Relaxed crystal structures

NaCaGdF6 (P3), relaxed in r2SCAN:
{"group": "P3", "cell": {"a": 5.985, "c": 3.598}, "sites": [["Na", "1a", 0, 0, 0], ["Ca", "1b", "1/3", "2/3", 0.2322], ["Gd", "1c", "2/3", "1/3", 0.7189], ["F", "3d", 0.0761, 0.6915, 0.728], ["F", "3d", 0.3955, 0.0894, 0.2213]]}

NaCaNi2O4 (P2/m), relaxed in r2SCAN:
{"group": "P2/m", "cell": {"a": 5.398, "b": 3.023, "c": 5.439, "beta": 110.52}, "sites": [["Ni", "1a", 0, 0, 0], ["Ni", "1e", 0.5, 0.5, 0], ["Na", "1f", 0, 0.5, 0.5], ["Ca", "1g", 0.5, 0, 0.5], ["O", "2m", 0.2813, 0, 0.8058], ["O", "2n", 0.7672, 0.5, 0.7824]]}

NaCaCo2O4 (P2/m), relaxed in r2SCAN:
{"group": "P2/m", "cell": {"a": 5.337, "b": 3.045, "c": 5.396, "beta": 108.97}, "sites": [["Co", "1a", 0, 0, 0], ["Co", "1e", 0.5, 0.5, 0], ["Na", "1f", 0, 0.5, 0.5], ["Ca", "1g", 0.5, 0, 0.5], ["O", "2m", 0.2845, 0, 0.8024], ["O", "2n", 0.7457, 0.5, 0.7922]]}

NaLi2CaF5 (P4/mmm), relaxed in r2SCAN:
{"group": "P4/mmm", "cell": {"a": 3.745, "c": 7.368}, "sites": [["Na", "1a", 0, 0, 0], ["Ca", "1b", 0, 0, 0.5], ["Li", "2h", 0.5, 0.5, 0.2434], ["F", "1c", 0.5, 0.5, 0], ["F", "4i", 0, 0.5, 0.312]]}

NaLi2CaF5 (Pmm2), relaxed in r2SCAN:
{"group": "Pmm2", "cell": {"a": 3.769, "b": 7.343, "c": 3.773}, "sites": [["Na", "1a", 0, 0, 0], ["Li", "2h", 0.5, 0.2442, 0.3982], ["Ca", "1b", 0, 0.5, 0.8882], ["F", "1c", 0.5, 0, 0.3627], ["F", "2g", 0, 0.3112, 0.3865], ["F", "2h", 0.5, 0.3132, 0.8903]]}

NaCaScF6 (P3), relaxed in r2SCAN:
{"group": "P3", "cell": {"a": 5.856, "c": 3.382}, "sites": [["Na", "1a", 0, 0, 0], ["Ca", "1b", "1/3", "2/3", 0.207], ["Sc", "1c", "2/3", "1/3", 0.6974], ["F", "3d", 0.057, 0.6773, 0.703], ["F", "3d", 0.408, 0.1021, 0.2014]]}

NaCaScF6 (P3), relaxed in HSE06:
{"group": "P3", "cell": {"a": 5.878, "c": 3.413}, "sites": [["Na", "1a", 0, 0, 0], ["Ca", "1b", "1/3", "2/3", 0.2292], ["Sc", "1c", "2/3", "1/3", 0.7158], ["F", "3d", 0.0549, 0.671, 0.7248], ["F", "3d", 0.407, 0.1033, 0.2227]]}

NaCaFeF6 (P3), relaxed in r2SCAN:
{"group": "P3", "cell": {"a": 5.484, "c": 4.045}, "sites": [["Na", "1a", 0, 0, 0], ["Ca", "1b", "1/3", "2/3", 0.3826], ["Fe", "1c", "2/3", "1/3", 0.7016], ["F", "3d", 0.0177, 0.5976, 0.9193], ["F", "3d", 0.338, 0.0813, 0.4385]]}

NaCaScF6 (P3), no spin, relaxed in r2SCAN:
{"group": "P3", "cell": {"a": 5.856, "c": 3.383}, "sites": [["Na", "1a", 0, 0, 0], ["Ca", "1b", "1/3", "2/3", 0.2088], ["Sc", "1c", "2/3", "1/3", 0.6989], ["F", "3d", 0.057, 0.677, 0.7048], ["F", "3d", 0.4078, 0.1021, 0.2032]]}

NaCaAlF6 (P312), relaxed in r2SCAN:
{"group": "P312", "cell": {"a": 5.282, "c": 4.718}, "sites": [["Na", "1a", 0, 0, 0], ["Ca", "1d", "1/3", "2/3", 0.5], ["Al", "1e", "2/3", "1/3", 0], ["F", "6l", 0.3893, 0.0459, 0.7799]]}

NaCaScF6 (P312), relaxed in r2SCAN:
{"group": "P312", "cell": {"a": 5.52, "c": 4.816}, "sites": [["Na", "1a", 0, 0, 0], ["Ca", "1d", "1/3", "2/3", 0.5], ["Sc", "1e", "2/3", "1/3", 0], ["F", "6l", 0.3659, 0.0228, 0.7685]]}
